Relaxed structures from a DFT study of a vacancy of In in InP (F-43m)

They can include metastable forms and reference structures, such as a clean host or a free molecule. Learned potentials proposed many of the starting structures, and made any amorphous part.

A periodic cell (In127P128, charge -3), relaxed in DD-r2SCAN (10.3% exact exchange):
255
Lattice="-11.784 11.784 11.784 11.784 -11.784 11.784 11.784 11.784 -11.784" pbc="T T T"
In 11.87 8.932 -8.932
In 8.931 11.871 -8.932
P 7.369 7.369 -7.37
P 13.243 7.38 -7.38
P 10.315 10.315 -7.403
P 7.379 13.243 -7.38
In 5.898 5.899 -5.9
In 11.791 5.906 -5.907
In 8.861 8.862 -5.927
In 5.906 11.791 -5.907
P 7.362 4.418 -4.419
P 13.254 4.421 -4.422
P 4.418 7.362 -4.419
P 10.307 7.369 -4.427
P 7.369 10.308 -4.427
P 4.42 13.255 -4.422
In 8.837 5.896 -2.954
In 5.896 8.838 -2.954
In 11.787 8.841 -2.959
In 8.84 11.788 -2.959
In 5.87 2.947 -2.948
In 11.785 2.946 -2.947
In 17.71 2.922 -2.922
In 2.946 5.87 -2.947
In 14.737 5.887 -2.946
In 2.946 11.785 -2.947
In 5.886 14.737 -2.946
In 2.921 17.711 -2.922
P 7.351 1.47 -1.471
P 13.26 1.472 -1.473
P 19.186 1.468 -1.468
P 4.403 4.403 -1.46
P 10.307 4.418 -1.473
P 16.21 4.414 -1.476
P 1.47 7.351 -1.471
P 7.362 7.362 -1.471
P 13.256 7.365 -1.476
P 4.418 10.308 -1.473
P 10.31 10.311 -1.477
P 1.472 13.26 -1.473
P 7.364 13.257 -1.476
P 4.413 16.21 -1.476
P 1.467 19.187 -1.468
P 1.302 1.302 -1.303
In 2.851 2.851 -0.087
In 5.845 0 0
In 11.783 0 0
In 17.721 0 0
In 8.824 2.942 -0.004
In 14.742 2.942 0.004
In -0.001 5.845 0
In 5.876 5.877 -0.008
In 11.783 5.892 0
In 2.942 8.824 -0.004
In 8.836 8.837 -0.002
In -0.001 11.784 0
In 5.891 11.784 0
In 2.942 14.743 0.004
In -0.001 17.722 0
P 1.302 -1.303 1.302
P -1.304 1.302 1.302
P 7.351 -1.471 1.471
P 13.26 -1.473 1.472
P 19.186 -1.469 1.468
P 4.38 1.468 1.468
P 10.306 1.472 1.472
P 16.215 1.47 1.471
P 1.467 4.38 1.468
P 7.356 4.414 1.475
P 13.259 4.418 1.473
P -1.472 7.351 1.471
P 4.413 7.357 1.475
P 10.31 7.365 1.476
P 1.472 10.307 1.472
P 7.364 10.31 1.476
P -1.474 13.26 1.472
P 4.418 13.259 1.473
P 1.47 16.216 1.471
P -1.469 19.187 1.468
In 5.87 -2.948 2.947
In 11.785 -2.947 2.946
In 17.71 -2.922 2.922
In 2.851 -0.088 2.852
In 8.824 -0.004 2.943
In 14.742 0.004 2.943
In -0.088 2.851 2.852
In 5.856 2.922 2.922
In 11.781 2.946 2.946
In 17.696 2.947 2.947
In -2.948 5.87 2.947
In 2.921 5.857 2.922
In 8.829 5.887 2.946
In -0.005 8.824 2.943
In 5.886 8.83 2.946
In -2.948 11.785 2.946
In 2.946 11.782 2.946
In 0.003 14.743 2.943
In -2.923 17.711 2.922
In 2.946 17.697 2.947
In 14.729 5.896 2.954
In 11.779 8.841 2.959
In 8.84 11.78 2.959
In 5.896 14.729 2.954
P 7.362 -4.419 4.418
P 13.254 -4.422 4.421
P 4.403 -1.46 4.404
P 10.307 -1.474 4.419
P 16.21 -1.476 4.414
P 1.467 1.468 4.381
P 7.356 1.475 4.414
P 13.259 1.473 4.419
P -1.461 4.403 4.404
P 4.413 4.414 4.414
P 10.312 4.421 4.421
P 16.204 4.418 4.418
P -4.42 7.362 4.418
P 1.475 7.357 4.414
P 7.364 7.365 4.421
P 13.259 7.369 4.427
P -1.474 10.308 4.419
P 4.42 10.313 4.421
P 10.312 10.313 4.432
P -4.422 13.255 4.421
P 1.472 13.259 4.419
P 7.369 13.259 4.427
P -1.477 16.21 4.414
P 4.418 16.205 4.418
In -0.001 0 5.846
In 5.898 -5.9 5.899
In 11.791 -5.907 5.906
In 8.837 -2.954 5.897
In 2.946 -2.948 5.871
In 14.737 -2.946 5.887
In 5.876 -0.008 5.877
In 11.783 0 5.892
In -2.948 2.947 5.871
In 2.921 2.921 5.857
In 8.829 2.945 5.887
In 14.729 2.953 5.897
In -5.901 5.899 5.899
In -0.009 5.877 5.877
In 5.884 5.884 5.884
In 11.775 5.906 5.906
In -2.955 8.838 5.897
In 2.945 8.83 5.887
In 8.836 8.836 5.913
In -5.908 11.791 5.906
In -0.001 11.784 5.892
In 5.906 11.776 5.906
In -2.947 14.737 5.887
In 2.953 14.729 5.897
P 7.369 -7.37 7.37
P 13.243 -7.381 7.38
P 4.418 -4.419 7.362
P 10.307 -4.427 7.37
P 1.47 -1.471 7.352
P 7.362 -1.471 7.363
P 13.256 -1.476 7.365
P -1.472 1.47 7.352
P 4.413 1.475 7.357
P 10.31 1.475 7.365
P -4.42 4.418 7.362
P 1.475 4.414 7.357
P 7.364 4.421 7.365
P 13.259 4.426 7.37
P -7.371 7.37 7.37
P -1.472 7.362 7.362
P 4.42 7.365 7.365
P 10.323 7.38 7.38
P -4.428 10.308 7.37
P 1.475 10.31 7.365
P 7.379 10.324 7.38
P -7.381 13.243 7.38
P -1.477 13.257 7.365
P 4.426 13.259 7.37
In 5.896 -2.954 8.838
In 11.787 -2.96 8.841
In 2.942 -0.004 8.825
In 8.836 -0.002 8.837
In -0.005 2.942 8.825
In 5.886 2.945 8.83
In 11.779 2.959 8.841
In -2.955 5.896 8.838
In 2.945 5.887 8.83
In 8.836 5.913 8.837
In -0.003 8.837 8.837
In 5.912 8.836 8.837
In -2.96 11.788 8.841
In 2.958 11.78 8.841
In 11.87 -8.933 8.932
In 8.861 -5.927 8.862
In -5.928 8.862 8.862
In 11.696 8.932 8.932
In 8.931 11.696 8.932
In -8.933 11.871 8.932
P 10.315 -7.404 10.316
P 7.369 -4.427 10.308
P 4.418 -1.474 10.308
P 10.31 -1.477 10.311
P 1.472 1.472 10.307
P 7.364 1.475 10.311
P -1.474 4.418 10.308
P 4.42 4.421 10.313
P 10.312 4.432 10.313
P -4.428 7.369 10.308
P 1.475 7.365 10.311
P 7.379 7.38 10.324
P -7.404 10.315 10.316
P -1.478 10.311 10.311
P 4.431 10.313 10.313
P 10.48 10.481 10.481
In 8.931 8.932 11.697
In 5.906 -5.907 11.792
In 8.84 -2.96 11.788
In 2.946 -2.947 11.786
In -0.001 0 11.784
In 5.891 0 11.784
In -2.948 2.946 11.786
In 2.946 2.946 11.782
In 8.84 2.959 11.78
In -5.908 5.906 11.792
In -0.001 5.892 11.784
In 5.906 5.906 11.776
In -2.96 8.841 11.788
In 2.958 8.841 11.78
In 8.931 -8.933 11.871
In -8.933 8.932 11.871
P 7.379 -7.381 13.244
P -7.381 7.38 13.244
P 4.42 -4.422 13.255
P 1.472 -1.473 13.26
P 7.364 -1.476 13.257
P -1.474 1.472 13.26
P 4.418 1.473 13.26
P -4.422 4.421 13.255
P 1.472 4.418 13.26
P 7.369 4.426 13.259
P -1.477 7.365 13.257
P 4.426 7.369 13.259
In 5.886 -2.946 14.738
In 2.942 0.004 14.743
In 0.003 2.942 14.743
In 5.896 2.953 14.73
In -2.947 5.887 14.738
In 2.953 5.896 14.73
P 4.413 -1.476 16.211
P 1.47 1.47 16.216
P -1.477 4.414 16.211
P 4.418 4.418 16.205
In 2.921 -2.922 17.711
In -0.001 0 17.722
In -2.923 2.922 17.711
In 2.946 2.947 17.697
P 1.467 -1.469 19.187
P -1.469 1.468 19.187

A periodic cell (In127P128, charge -2, net moment 1 μB), relaxed in r2SCAN:
255
Lattice="-11.8135 11.8135 11.8135 11.8135 -11.8135 11.8135 11.8135 11.8135 -11.8135" pbc="T T T"
In 8.885 11.765 -8.886
P 10.361 10.309 -7.397
P 7.402 13.276 -7.402
In 5.911 5.909 -5.911
In 8.874 8.863 -5.921
In 5.915 11.812 -5.916
P 7.381 4.427 -4.429
P 13.288 4.431 -4.432
P 4.43 7.382 -4.43
P 10.337 7.38 -4.43
P 7.388 10.334 -4.434
P 4.435 13.291 -4.435
In 11.813 2.953 -2.954
In 2.956 5.887 -2.956
In 8.858 5.906 -2.956
In 14.77 5.905 -2.955
In 5.909 8.858 -2.957
In 11.817 8.863 -2.962
In 2.955 11.815 -2.955
In 8.86 11.815 -2.957
In 5.902 14.776 -2.952
In 2.927 17.76 -2.927
P 7.371 1.474 -1.475
P 13.291 1.476 -1.476
P 4.422 4.419 -1.468
P 10.335 4.428 -1.474
P 16.247 4.425 -1.48
P 1.476 7.372 -1.476
P 7.382 7.382 -1.474
P 13.29 7.383 -1.477
P 4.43 10.336 -1.477
P 10.337 10.337 -1.478
P 1.478 13.294 -1.478
P 7.381 13.293 -1.478
P 4.423 16.255 -1.48
P 1.465 19.242 -1.465
P 1.283 1.325 -1.284
In 2.882 2.86 -0.097
In 5.867 0.001 0.002
In 11.811 0 0
In 17.747 0.002 0.002
In 8.848 2.949 -0.003
In 14.771 2.954 0.002
In -0.002 5.88 0.002
In 5.898 5.894 -0.006
In 11.812 5.907 0.001
In 2.95 8.851 -0.003
In 8.86 8.859 0
In -0.001 11.816 0
In 5.906 11.814 0.002
In 2.951 14.779 0.003
In -0.002 17.759 0.002
P 1.284 -1.284 1.325
P 7.371 -1.475 1.474
P 13.291 -1.477 1.476
P -1.495 1.494 1.495
P 4.396 1.473 1.473
P 10.334 1.478 1.478
P 16.247 1.474 1.474
P 1.504 4.417 1.453
P 7.378 4.425 1.48
P 13.291 4.432 1.48
P -1.474 7.379 1.474
P 4.433 7.383 1.476
P 10.337 7.384 1.481
P 1.476 10.335 1.476
P 7.385 10.339 1.479
P -1.478 13.293 1.478
P 4.429 13.294 1.476
P 1.475 16.255 1.474
P -1.473 19.231 1.473
In 2.882 -0.097 2.861
In 8.848 -0.003 2.949
In 0.048 2.928 2.928
In 5.878 2.931 2.931
In 17.733 2.947 2.948
In -2.948 5.894 2.948
In 2.95 5.892 2.939
In 0.003 14.778 2.949
In -2.932 17.748 2.931
In 0.097 20.745 2.861
In 11.813 -2.955 2.954
In 14.771 0.002 2.954
In 11.809 2.958 2.958
In 8.855 5.902 2.954
In 14.765 5.912 2.963
In -0.002 8.856 2.954
In 5.908 8.858 2.955
In 11.811 8.863 2.966
In -2.958 11.818 2.958
In 2.954 11.814 2.953
In 8.864 11.81 2.965
In 5.911 14.768 2.959
In 2.956 17.738 2.952
P 7.381 -4.43 4.428
P 13.288 -4.432 4.431
P 4.422 -1.468 4.419
P 10.335 -1.475 4.428
P 16.247 -1.48 4.426
P 1.504 1.452 4.417
P 7.378 1.48 4.425
P 13.291 1.48 4.432
P -1.463 4.411 4.411
P 4.43 4.427 4.427
P 10.34 4.439 4.439
P 16.251 4.427 4.428
P -4.428 7.375 4.428
P 1.48 7.379 4.426
P 7.386 7.384 4.432
P 13.294 7.39 4.442
P -1.48 10.336 4.432
P 4.432 10.339 4.431
P 10.34 10.339 4.442
P -4.44 13.286 4.439
P 1.474 13.292 4.428
P 7.388 13.293 4.436
P -1.48 16.249 4.425
P 4.429 16.246 4.428
P -4.427 19.196 4.427
P 1.468 19.205 4.419
In 5.911 -5.911 5.909
In 2.956 -2.957 5.888
In 8.858 -2.956 5.906
In 14.77 -2.955 5.905
In -0.002 0.002 5.88
In 5.898 -0.006 5.894
In 11.812 0.001 5.908
In -2.948 2.947 5.894
In 2.95 2.939 5.892
In 8.855 2.954 5.902
In 14.765 2.963 5.912
In -5.915 5.915 5.915
In 0.001 5.898 5.898
In 5.905 5.903 5.903
In 11.805 5.93 5.93
In -2.963 8.862 5.912
In 2.955 8.856 5.905
In 8.861 8.857 5.925
In -5.931 11.821 5.93
In -0.001 11.815 5.908
In 5.919 11.808 5.916
In -2.954 14.772 5.902
In 2.955 14.768 5.906
In 0.005 17.729 5.894
P 4.43 -4.43 7.382
P 10.337 -4.43 7.381
P 1.476 -1.477 7.373
P 7.382 -1.475 7.382
P 13.29 -1.478 7.383
P -1.474 1.474 7.379
P 4.433 1.476 7.384
P 10.337 1.48 7.384
P -4.428 4.427 7.376
P 1.48 4.425 7.379
P 7.386 4.432 7.384
P 13.294 4.442 7.391
P -7.39 7.39 7.39
P -1.478 7.378 7.378
P 4.431 7.383 7.384
P 10.352 7.414 7.414
P -4.442 10.333 7.391
P 1.477 10.336 7.383
P 7.394 10.345 7.392
P -7.414 13.275 7.414
P -1.481 13.29 7.384
P 4.43 13.29 7.381
In 8.874 -5.921 8.863
In 5.909 -2.957 8.858
In 11.817 -2.962 8.863
In 2.95 -0.004 8.852
In 8.86 0 8.859
In -0.002 2.953 8.856
In 5.908 2.955 8.858
In 11.811 2.965 8.863
In -2.963 5.912 8.862
In 2.955 5.904 8.857
In 8.861 5.925 8.857
In -5.947 8.886 8.887
In -0.002 8.858 8.859
In 5.926 8.857 8.857
In 8.953 11.716 8.932
In -2.966 11.816 8.863
In 2.962 11.81 8.863
In -5.925 14.765 8.857
In 5.921 14.753 8.863
In 11.728 8.971 8.971
In -8.971 11.898 8.971
P 10.361 -7.397 10.309
P 7.388 -4.434 10.334
P 4.43 -1.477 10.336
P 10.337 -1.478 10.337
P 1.476 1.476 10.336
P 7.385 1.478 10.339
P -1.48 4.432 10.336
P 4.432 4.431 10.339
P 10.34 4.442 10.339
P -4.442 7.39 10.333
P 1.477 7.383 10.336
P 7.394 7.392 10.345
P -7.429 10.349 10.349
P -1.481 10.336 10.336
P 4.441 10.337 10.337
P 7.397 13.266 10.309
P 10.488 10.53 10.53
In 8.953 8.931 11.716
In 8.885 -8.886 11.765
In 5.915 -5.916 11.812
In 2.955 -2.955 11.815
In 8.86 -2.958 11.816
In -0.001 0 11.816
In 5.906 0.002 11.814
In -2.958 2.958 11.818
In 2.954 2.953 11.814
In 8.864 2.965 11.81
In -5.931 5.93 11.822
In -0.001 5.907 11.815
In 5.919 5.915 11.808
In -2.966 8.863 11.816
In 2.962 8.863 11.81
In -8.971 8.971 11.898
P 7.402 -7.403 13.276
P 4.435 -4.435 13.292
P 1.478 -1.478 13.294
P 7.381 -1.478 13.293
P -1.478 1.478 13.293
P 4.429 1.476 13.294
P -4.44 4.439 13.286
P 1.474 4.428 13.292
P 7.388 4.435 13.294
P -7.414 7.414 13.275
P -1.481 7.384 13.29
P 4.43 7.38 13.29
P 7.397 10.309 13.266
In 5.902 -2.952 14.777
In 2.951 0.002 14.779
In 0.003 2.949 14.779
In 5.911 2.959 14.768
In -2.954 5.902 14.772
In 2.955 5.906 14.768
In -5.925 8.857 14.765
In 5.921 8.863 14.753
P -1.48 4.425 16.249
P 4.429 4.427 16.246
P 4.423 -1.48 16.256
P 1.475 1.474 16.256
In -2.932 2.931 17.749
In 2.956 2.952 17.738
In 0.005 5.894 17.729
In 2.927 -2.927 17.76
In -0.002 0.001 17.76
P 1.465 -1.465 19.242
P -1.473 1.473 19.231
P -4.427 4.427 19.196
P 1.468 4.419 19.205
In 0.097 2.86 20.745

A periodic cell (In127P128, charge -3), relaxed in r2SCAN:
255
Lattice="-11.8135 11.8135 11.8135 11.8135 -11.8135 11.8135 11.8135 11.8135 -11.8135" pbc="T T T"
In 11.901 8.956 -8.956
In 8.955 11.902 -8.956
P 7.388 7.389 -7.389
P 13.276 7.399 -7.4
P 10.341 10.342 -7.423
P 7.399 13.277 -7.4
In 5.914 5.914 -5.915
In 11.821 5.921 -5.922
In 8.884 8.884 -5.943
In 5.921 11.822 -5.922
P 7.38 4.429 -4.43
P 13.287 4.432 -4.433
P 4.429 7.381 -4.43
P 10.333 7.388 -4.439
P 7.388 10.334 -4.439
P 4.431 13.288 -4.433
In 5.885 2.955 -2.955
In 11.815 2.954 -2.954
In 2.954 5.885 -2.955
In 8.86 5.911 -2.962
In 14.774 5.901 -2.953
In 5.911 8.86 -2.962
In 11.817 8.863 -2.967
In 2.953 11.815 -2.954
In 8.862 11.817 -2.967
In 5.901 14.775 -2.953
In 17.755 2.928 -2.929
In 2.928 17.756 -2.929
P 7.369 1.474 -1.475
P 13.293 1.476 -1.476
P 19.236 1.471 -1.472
P 4.413 4.413 -1.464
P 10.333 4.43 -1.477
P 16.251 4.424 -1.479
P 1.473 7.369 -1.475
P 7.38 7.381 -1.475
P 13.29 7.383 -1.48
P 4.429 10.334 -1.477
P 10.336 10.337 -1.481
P 1.475 13.294 -1.476
P 7.382 13.29 -1.48
P 4.424 16.252 -1.479
P 1.47 19.236 -1.472
P 1.298 1.299 -1.299
In 2.856 2.857 -0.089
In 5.859 0 0
In 11.813 0 0
In 17.766 0 0
In 8.846 2.95 -0.004
In 14.779 2.95 0.004
In -0.001 5.86 0
In 5.891 5.891 -0.009
In 11.813 5.906 0
In 2.949 8.847 -0.004
In 8.858 8.859 -0.002
In -0.001 11.813 0
In 5.906 11.813 0
In 2.949 14.78 0.004
In -0.001 17.766 0
P 1.298 -1.3 1.299
P -1.3 1.299 1.299
P 7.369 -1.475 1.474
P 13.293 -1.477 1.476
P 19.236 -1.472 1.471
P 4.389 1.471 1.471
P 10.332 1.476 1.476
P 16.256 1.474 1.474
P 1.47 4.39 1.471
P 7.374 4.424 1.479
P 13.292 4.43 1.477
P -1.475 7.369 1.474
P 4.424 7.375 1.479
P 10.335 7.383 1.479
P 1.475 10.333 1.476
P 7.382 10.336 1.479
P -1.477 13.294 1.476
P 4.429 13.293 1.477
P 1.473 16.257 1.474
P -1.472 19.236 1.471
In 17.755 -2.929 2.928
In 2.856 -0.089 2.857
In 8.846 -0.005 2.95
In 14.779 0.004 2.95
In -0.09 2.857 2.857
In 5.87 2.928 2.928
In 2.928 5.871 2.928
In -0.005 8.847 2.95
In 0.003 14.78 2.95
In -2.93 17.756 2.928
In 5.885 -2.955 2.955
In 11.815 -2.954 2.954
In 11.81 2.954 2.954
In 17.74 2.955 2.955
In -2.956 5.885 2.955
In 8.851 5.901 2.953
In 14.765 5.912 2.961
In 5.901 8.852 2.953
In 11.808 8.863 2.966
In -2.955 11.815 2.954
In 2.953 11.811 2.954
In 8.862 11.809 2.966
In 5.911 14.766 2.961
In 2.954 17.741 2.955
P 7.38 -4.43 4.43
P 13.287 -4.433 4.432
P 4.413 -1.464 4.414
P 10.333 -1.477 4.43
P 16.251 -1.479 4.425
P 1.47 1.471 4.39
P 7.374 1.479 4.425
P 13.292 1.477 4.43
P -1.465 4.413 4.414
P 4.424 4.424 4.424
P 10.338 4.432 4.432
P 16.245 4.43 4.43
P -4.431 7.381 4.43
P 1.478 7.375 4.425
P 7.383 7.383 4.432
P 13.292 7.388 4.438
P -1.478 10.334 4.43
P 4.431 10.338 4.432
P 10.338 10.339 4.444
P -4.433 13.288 4.432
P 1.476 13.293 4.43
P 7.388 13.292 4.438
P 4.429 16.245 4.43
P -1.48 16.252 4.425
In 5.914 -5.915 5.915
In 11.821 -5.922 5.922
In 2.954 -2.955 5.885
In 8.86 -2.962 5.912
In 14.774 -2.953 5.901
In -0.001 0 5.86
In 5.891 -0.009 5.892
In 11.813 0 5.907
In 2.928 2.928 5.871
In -2.956 2.955 5.885
In 8.851 2.952 5.901
In 14.765 2.961 5.912
In -5.916 5.914 5.915
In -0.01 5.891 5.892
In 5.898 5.898 5.899
In 11.804 5.921 5.922
In -2.962 8.86 5.912
In 2.952 8.852 5.901
In 8.857 8.858 5.928
In -5.923 11.822 5.922
In -0.001 11.813 5.907
In 5.921 11.805 5.922
In -2.954 14.775 5.901
In 2.96 14.766 5.912
P 7.388 -7.389 7.389
P 13.276 -7.4 7.4
P 4.429 -4.43 7.381
P 10.333 -4.439 7.388
P 1.473 -1.475 7.369
P 7.38 -1.475 7.381
P 13.29 -1.48 7.383
P -1.475 1.474 7.369
P 4.424 1.479 7.375
P 10.335 1.479 7.383
P -4.431 4.429 7.381
P 1.478 4.424 7.375
P 7.383 4.432 7.383
P 13.292 4.438 7.388
P -7.39 7.389 7.389
P -1.476 7.381 7.381
P 4.431 7.383 7.383
P 10.349 7.399 7.4
P -4.439 10.334 7.388
P 1.478 10.336 7.383
P 7.399 10.35 7.4
P -7.401 13.277 7.4
P -1.481 13.29 7.383
P 4.437 13.292 7.388
In 2.949 -0.005 8.847
In -0.005 2.95 8.847
In 8.884 -5.943 8.885
In 5.911 -2.962 8.861
In 11.817 -2.967 8.863
In 8.858 -0.003 8.859
In 5.901 2.952 8.852
In 11.808 2.966 8.863
In -2.962 5.911 8.86
In 2.952 5.901 8.852
In 8.857 5.927 8.858
In -5.943 8.884 8.885
In -0.003 8.859 8.859
In 5.927 8.858 8.858
In -2.968 11.817 8.863
In 2.966 11.809 8.863
In 11.901 -8.957 8.956
In 11.724 8.956 8.956
In 8.955 11.724 8.956
In -8.957 11.902 8.956
P 10.341 -7.424 10.342
P 7.388 -4.439 10.334
P 4.429 -1.477 10.334
P 10.336 -1.481 10.337
P 1.475 1.476 10.333
P 7.382 1.479 10.336
P -1.478 4.43 10.334
P 4.431 4.432 10.338
P 10.338 4.443 10.339
P -4.439 7.388 10.334
P 1.478 7.383 10.336
P 7.399 7.399 10.35
P -7.424 10.342 10.342
P -1.481 10.337 10.337
P 4.443 10.339 10.339
P 10.513 10.514 10.514
In 8.955 8.956 11.724
In 5.921 -5.922 11.822
In 2.953 -2.954 11.816
In 8.862 -2.967 11.818
In -0.001 0 11.813
In 5.906 0 11.813
In -2.955 2.954 11.815
In 2.953 2.954 11.811
In 8.862 2.966 11.809
In -5.923 5.921 11.822
In -0.001 5.906 11.813
In 5.921 5.921 11.805
In -2.968 8.863 11.818
In 2.966 8.863 11.809
In 8.955 -8.957 11.902
In -8.957 8.956 11.902
P 7.399 -7.4 13.277
P 4.431 -4.433 13.288
P 1.475 -1.477 13.294
P 7.382 -1.48 13.29
P -1.477 1.476 13.294
P 4.429 1.477 13.293
P -4.434 4.432 13.288
P 1.476 4.43 13.293
P 7.388 4.438 13.292
P -7.401 7.399 13.277
P -1.481 7.383 13.29
P 4.437 7.388 13.292
In 5.901 -2.953 14.775
In 2.949 0.004 14.78
In 0.003 2.95 14.78
In 5.911 2.961 14.766
In -2.954 5.901 14.775
In 2.96 5.911 14.766
P 4.429 4.429 16.246
P 4.424 -1.479 16.252
P 1.473 1.474 16.257
P -1.48 4.424 16.252
In 2.954 2.955 17.741
In 2.928 -2.929 17.756
In -0.001 0 17.767
In -2.93 2.928 17.756
P 1.47 -1.472 19.237
P -1.472 1.471 19.237
